Relaxed structures from a DFT study of an O vacancy holding one H in amorphous In-Ga-Sn oxide (In:Ga:Sn = 4:1:1)

They can include metastable forms and reference structures, such as a clean host or a free molecule. Learned potentials proposed many of the starting structures, and made any amorphous part.

A periodic cell (Ga10HIn40O94Sn10, charge +1), relaxed in HSE06:
155
Lattice="12.4992 0 0 0 12.4992 0 0 0 12.4992" pbc="T T T"
In 5.954 9.999 0.105
O 7.405 4.886 0.156
Sn 3.816 0.136 0.27
O 7.801 10.776 0.623
In 10.428 7.449 0.769
O 2.716 11.01 0.758
O 4.647 4.819 0.927
In 3.638 6.654 0.885
In 12.435 11.17 1.03
O 10.39 11.315 1.022
In 7.296 1.299 1.125
O 11.419 2.254 1.286
O 1.587 3.381 1.312
O 2.178 8.304 1.321
O 5.502 0.087 1.436
Sn 0.762 1.531 1.73
In 3.926 3.063 1.705
O 7.105 7.321 1.661
In 10.568 4.145 1.754
O 9.449 5.929 1.904
O 2.838 1.166 1.968
O 8.789 2.99 1.953
H 11.258 9.408 2.024
In 7.313 4.49 2.113
In 0.522 7.223 2.111
O 5.186 9.771 2.164
Sn 8.868 10.863 2.31
O 9.489 8.797 2.44
O 5.989 2.883 2.53
O 12.072 9.531 2.538
In 3.034 9.896 2.524
O 8.359 0.337 2.6
O 2.129 5.836 2.63
O 12.228 5.047 2.686
O 0.496 12.234 2.664
Ga 5.931 8.192 2.803
O 4.466 7.122 2.851
Ga 8.529 7.083 3.125
Ga 1.349 4.114 3.185
In 5.581 11.733 3.39
In 9.407 1.838 3.585
O 0.863 2.277 3.667
O 3.211 3.569 3.656
O 7.339 10.639 3.708
O 3.477 11.665 3.706
O 7.734 5.39 3.952
O 10.081 10.896 4.008
In 3.644 5.66 4.087
In 2.696 1.161 4.177
O 0.027 7.519 4.216
O 7.048 7.881 4.23
O 10.486 3.735 4.339
Sn 10.842 8.913 4.271
O 2.344 9.32 4.326
O 9.945 7.098 4.374
In 12.099 11.825 4.509
O 5.467 0.898 4.631
O 10.979 1.012 4.58
In 11.552 5.685 4.585
In 5.982 2.899 4.71
O 8.054 2.611 4.981
O 5.331 4.912 5.077
O 0.724 4.411 5.185
Ga 6.491 6.387 5.236
In 11.929 2.588 5.55
O 12.181 9.956 5.518
In 8.376 10.862 5.484
In 8.997 4.63 5.59
O 1.34 12.459 5.566
In 1.466 8.044 5.665
In 2.786 10.908 5.665
O 4.976 11.007 5.827
O 2.642 6.241 5.91
O 9.665 9.234 5.963
O 3.394 1.472 6.118
O 5.203 7.411 6.277
O 10.797 5.44 6.487
O 7.846 6.269 6.522
O 7.594 12.478 6.534
Sn 5.131 0.394 6.63
Ga 1.584 4.608 6.797
O 5.945 2.237 6.936
O 2.865 9.181 6.935
In 8.358 1.877 6.998
In 5.187 9.336 7.026
O 10.546 1.927 7.101
O 7.286 9.843 7.115
O 0.946 2.676 7.232
In 8.407 8.101 7.199
O 8.219 3.858 7.317
Ga 4.151 6.221 7.273
O 0.294 7.879 7.428
Ga 2.095 0.995 7.481
In 11.249 9.779 7.47
O 10.143 11.56 7.715
O 3.259 11.927 7.708
O 3.145 4.616 7.774
O 5.601 5.221 7.992
In 11.312 6.413 8.217
In 4.798 3.305 8.287
O 0.591 5.026 8.42
O 0.559 0.302 8.517
Sn 7.528 5.296 8.499
O 10.039 8.31 8.508
In 7.759 11.585 8.475
Sn 10.989 0.664 8.603
O 5.725 12.354 8.578
In 1.93 8.749 8.712
O 3.265 1.901 8.757
O 3.559 7.094 8.893
O 8.618 1.095 9.05
Ga 0.38 3.221 8.972
O 7.278 7.37 8.971
O 9.427 5.561 9.073
O 4.997 9.649 9.064
O 12.452 9.928 9.188
Sn 4.136 11.497 9.553
O 11.535 2.31 9.747
O 7.016 3.744 9.792
In 2.691 5.397 9.846
O 2.52 10.372 10.01
In 5.338 7.89 10.145
O 8.324 10.508 10.064
O 4.14 3.852 10.258
O 11.533 6.741 10.291
In 8.698 8.429 10.277
In 0.811 11.785 10.368
O 1.49 3.415 10.512
O 11.087 12.296 10.507
Ga 3.045 2.24 10.577
Sn 8.095 2.238 10.636
O 1.429 7.962 10.578
Sn 12.038 8.635 10.682
O 2.782 0.303 10.809
In 10.031 5.224 10.976
O 5.747 6.207 11.196
O 9.63 3.239 11.339
O 6.937 8.523 11.516
O 10.323 9.171 11.544
O 4.947 11.452 11.458
In 5.691 4.16 11.632
In 9.403 11.256 11.652
In 10.974 1.586 11.812
O 8.992 6.876 11.758
O 0.437 10.143 11.847
O 6.578 2.196 11.915
O 2.381 5.813 11.857
In 2.459 9.307 11.906
O 8.887 0.812 11.954
O 4.327 8.426 12.093
O 3.885 2.091 12.267
In 0.891 4.527 12.279
O 0.397 0.536 12.443
Ga 7.169 6.741 12.361
O 11.443 4.938 12.474

A periodic cell (Ga10HIn40O94Sn10, charge +1), relaxed in r2SCAN:
155
Lattice="12.4992 0 0 0 12.4992 0 0 0 12.4992" pbc="T T T"
O 7.478 4.944 0.012
In 5.928 10.07 0.134
Sn 3.82 0.14 0.279
O 7.773 10.839 0.623
O 2.77 10.974 0.75
In 10.062 8 0.816
In 3.917 6.696 0.919
O 10.321 11.298 1.028
In 7.213 1.325 1.144
O 4.931 4.79 1.125
In 12.287 10.854 1.133
O 11.394 2.277 1.33
O 1.561 3.341 1.293
O 2.23 8.28 1.373
O 5.499 0.013 1.463
In 10.566 4.299 1.643
Sn 0.724 1.414 1.706
In 3.881 3.063 1.675
O 6.984 7.226 1.655
O 9.592 6.197 1.773
O 2.802 1.109 1.917
O 8.779 3.205 1.937
In 7.083 4.532 1.988
O 11.807 8.75 2.003
In 0.764 7.141 2.314
O 5.229 9.797 2.258
Sn 8.812 10.959 2.35
O 6.006 2.75 2.493
O 9.14 8.883 2.486
In 3.043 9.943 2.543
O 8.393 0.443 2.572
O 0.486 12.027 2.643
O 12.255 5.162 2.662
O 2.218 5.685 2.726
Ga 5.931 8.203 2.861
O 4.468 7.123 2.952
Ga 8.491 7.04 3.107
Ga 1.319 4.034 3.157
In 9.484 1.97 3.471
In 5.585 11.711 3.478
O 0.844 2.197 3.638
O 3.244 3.425 3.685
O 3.451 11.699 3.737
O 7.705 5.392 3.85
O 7.425 10.789 3.859
O 10.246 10.86 3.885
Sn 10.864 8.871 4.104
In 2.786 1.233 4.197
In 3.653 5.586 4.172
O 10.535 3.749 4.341
O 9.965 7.085 4.263
O 0.07 7.496 4.286
O 7.06 7.894 4.267
O 2.351 9.309 4.325
O 10.941 0.993 4.545
O 5.375 0.937 4.616
In 11.564 5.667 4.62
In 12.129 11.844 4.556
In 6.02 2.889 4.676
O 8.088 2.622 4.954
O 5.361 4.874 5.087
O 0.723 4.342 5.183
Ga 6.447 6.397 5.223
O 12.249 9.904 5.428
In 8.954 4.621 5.527
O 1.34 0.006 5.613
In 11.937 2.522 5.566
In 8.584 10.971 5.599
In 1.49 8.049 5.714
In 2.776 10.923 5.679
O 4.981 11.038 5.825
O 2.63 6.229 5.941
O 9.721 9.198 5.859
O 3.397 1.508 6.193
O 5.168 7.402 6.269
O 10.621 5.61 6.433
O 7.795 6.248 6.495
O 7.525 0.013 6.558
Sn 5.141 0.444 6.638
O 5.957 2.302 6.926
Ga 1.508 4.523 6.86
O 2.897 9.181 6.938
In 8.339 1.896 7.002
In 5.22 9.344 7.008
O 10.527 1.878 7.072
In 8.426 8.091 7.08
O 7.329 9.858 7.11
O 0.96 2.578 7.259
O 8.285 3.877 7.332
Ga 4.098 6.232 7.307
In 11.305 9.701 7.388
Ga 2.064 0.959 7.501
O 0.295 7.872 7.472
O 10.148 11.505 7.503
O 3.194 11.885 7.72
O 3.039 4.671 7.87
O 5.551 5.222 8.007
O 0.22 4.807 8.219
In 11.241 6.361 8.228
In 4.702 3.32 8.284
Sn 7.507 5.301 8.476
O 10.008 8.32 8.454
In 7.62 11.593 8.508
O 0.527 0.286 8.57
Sn 10.928 0.584 8.577
O 5.674 12.448 8.6
In 1.954 8.802 8.726
O 3.317 1.824 8.809
O 3.635 7.205 8.912
O 7.215 7.384 8.939
Ga 0.286 3.11 9.015
O 5.058 9.749 9.049
O 8.612 1.071 9.057
O 9.369 5.606 9.158
O 12.46 9.954 9.162
Sn 4.096 11.551 9.568
O 11.339 2.256 9.714
O 6.991 3.754 9.778
O 8.347 10.523 10.035
In 2.781 5.656 10.065
In 5.369 7.972 10.129
O 2.521 10.371 10.056
In 8.684 8.447 10.183
O 4.041 3.906 10.303
H 1.032 5.364 10.282
O 11.47 6.817 10.284
In 0.776 11.822 10.461
O 11.037 12.21 10.472
Ga 3.001 2.222 10.6
Sn 8.16 2.301 10.646
O 1.277 2.941 10.634
O 1.475 7.925 10.594
Sn 12.063 8.653 10.633
O 2.755 0.286 10.877
In 10.015 5.336 11.091
O 5.527 6.277 11.329
O 9.667 3.326 11.437
O 4.997 11.532 11.432
O 6.937 8.577 11.503
In 5.69 4.161 11.585
O 10.349 9.219 11.567
In 9.364 11.319 11.642
O 8.944 7.015 11.737
In 11.003 1.595 11.809
O 6.603 2.226 11.899
In 2.467 9.283 11.943
O 0.44 10.079 11.865
O 8.918 0.868 11.962
In 0.975 4.484 12.127
O 2.592 5.776 12.182
O 4.387 8.538 12.155
O 3.946 2.116 12.259
Ga 7.127 6.788 12.317
O 0.277 0.395 12.468
O 11.566 5.114 12.479

A periodic cell (Ga10HIn40O94Sn10, charge +1), relaxed in HSE06:
155
Lattice="12.4992 0 0 0 12.4992 0 0 0 12.4992" pbc="T T T"
O 7.468 4.933 0.042
In 5.916 10.061 0.125
Sn 3.79 0.122 0.268
O 7.716 10.938 0.616
In 10.056 8.027 0.813
O 2.778 10.954 0.767
In 3.926 6.673 0.903
O 10.291 11.255 1
In 7.186 1.267 1.121
O 4.908 4.758 1.116
In 12.258 10.868 1.122
O 11.436 2.319 1.265
O 1.575 3.347 1.291
O 2.211 8.281 1.4
O 5.455 0.035 1.464
In 10.589 4.335 1.604
Sn 0.721 1.424 1.683
In 3.886 3.033 1.681
O 9.604 6.227 1.744
O 6.967 7.201 1.654
O 2.776 1.095 1.905
O 8.848 3.258 1.979
In 7.118 4.514 2.006
O 11.787 8.764 2.05
O 5.217 9.786 2.251
Sn 8.791 10.968 2.33
In 0.763 7.155 2.356
O 9.066 8.906 2.418
O 8.427 0.468 2.533
O 6.038 2.751 2.493
In 3.039 9.937 2.564
O 0.436 12.05 2.62
O 12.242 5.169 2.673
O 2.195 5.677 2.762
Ga 5.913 8.184 2.842
O 4.451 7.103 2.929
Ga 8.492 7.061 3.084
Ga 1.309 4.028 3.153
In 5.559 11.722 3.448
In 9.472 1.994 3.493
O 0.833 2.2 3.616
O 3.246 3.392 3.684
O 7.401 10.83 3.831
O 3.458 11.705 3.751
O 7.739 5.409 3.851
O 10.213 10.849 3.865
Sn 10.88 8.896 4.117
In 2.724 1.208 4.197
In 3.659 5.563 4.161
O 9.991 7.131 4.204
O 7.041 7.893 4.247
O 0.089 7.497 4.32
O 10.542 3.759 4.428
O 2.338 9.342 4.353
O 10.939 1.015 4.539
In 12.1 11.854 4.533
O 5.482 0.914 4.627
In 11.563 5.677 4.628
In 6.039 2.883 4.67
O 8.094 2.633 4.974
O 5.385 4.874 5.042
O 0.716 4.333 5.194
Ga 6.452 6.407 5.222
O 12.201 9.931 5.421
In 8.955 4.646 5.546
In 11.931 2.521 5.584
In 8.515 10.928 5.578
O 1.318 12.488 5.573
In 1.524 8.034 5.727
In 2.774 10.941 5.715
O 2.66 6.223 5.93
O 9.696 9.212 5.862
O 4.959 11.032 5.869
O 3.422 1.376 6.177
O 5.178 7.403 6.284
O 10.588 5.726 6.416
O 7.788 6.265 6.503
O 7.557 0.011 6.571
Sn 5.212 0.434 6.609
O 5.953 2.302 6.927
Ga 1.515 4.5 6.86
In 8.372 1.903 7.011
O 2.896 9.169 6.955
In 5.209 9.337 7.031
O 10.543 1.856 7.092
In 8.434 8.091 7.102
O 7.318 9.848 7.12
O 0.987 2.556 7.261
O 8.288 3.884 7.333
Ga 4.11 6.227 7.311
In 11.293 9.713 7.393
Ga 2.094 0.943 7.539
O 0.307 7.894 7.47
O 10.16 11.508 7.558
O 3.056 4.652 7.847
O 3.094 11.824 7.789
O 5.568 5.208 7.996
O 0.196 4.779 8.182
In 11.259 6.375 8.218
In 4.718 3.32 8.287
Sn 7.517 5.303 8.481
O 10 8.343 8.462
In 7.64 11.605 8.511
O 0.528 0.295 8.598
Sn 10.956 0.572 8.591
O 5.656 12.384 8.562
In 1.956 8.81 8.741
O 3.345 1.823 8.806
O 3.644 7.177 8.926
Ga 0.3 3.103 9.012
O 7.221 7.373 8.961
O 8.577 1.096 9.065
O 9.382 5.61 9.139
O 5.026 9.712 9.066
O 12.459 9.955 9.162
Sn 4.081 11.518 9.567
O 11.362 2.245 9.717
O 7.012 3.78 9.798
O 8.332 10.527 10.044
In 2.805 5.626 10.061
In 5.369 7.955 10.149
O 2.515 10.354 10.098
H 1.061 5.373 10.229
In 8.677 8.454 10.191
O 4.069 3.894 10.305
O 11.475 6.835 10.257
In 0.78 11.81 10.469
O 11.034 12.213 10.479
Ga 3.017 2.213 10.598
Sn 8.171 2.326 10.65
O 1.307 2.966 10.621
O 1.458 7.944 10.598
Sn 12.06 8.664 10.624
O 2.752 0.28 10.871
In 10.04 5.359 11.063
O 5.541 6.273 11.348
O 9.679 3.353 11.403
O 4.973 11.517 11.433
O 6.934 8.577 11.519
In 5.702 4.16 11.604
O 10.351 9.205 11.56
In 9.347 11.344 11.629
O 8.94 7.01 11.722
In 11.008 1.608 11.792
O 8.94 0.891 11.942
O 6.626 2.23 11.906
O 0.426 10.073 11.88
In 2.451 9.262 11.968
In 0.995 4.484 12.128
O 2.588 5.787 12.168
O 4.373 8.52 12.164
O 3.942 2.089 12.264
Ga 7.14 6.774 12.327
O 11.593 5.119 12.443
O 0.275 0.392 12.46
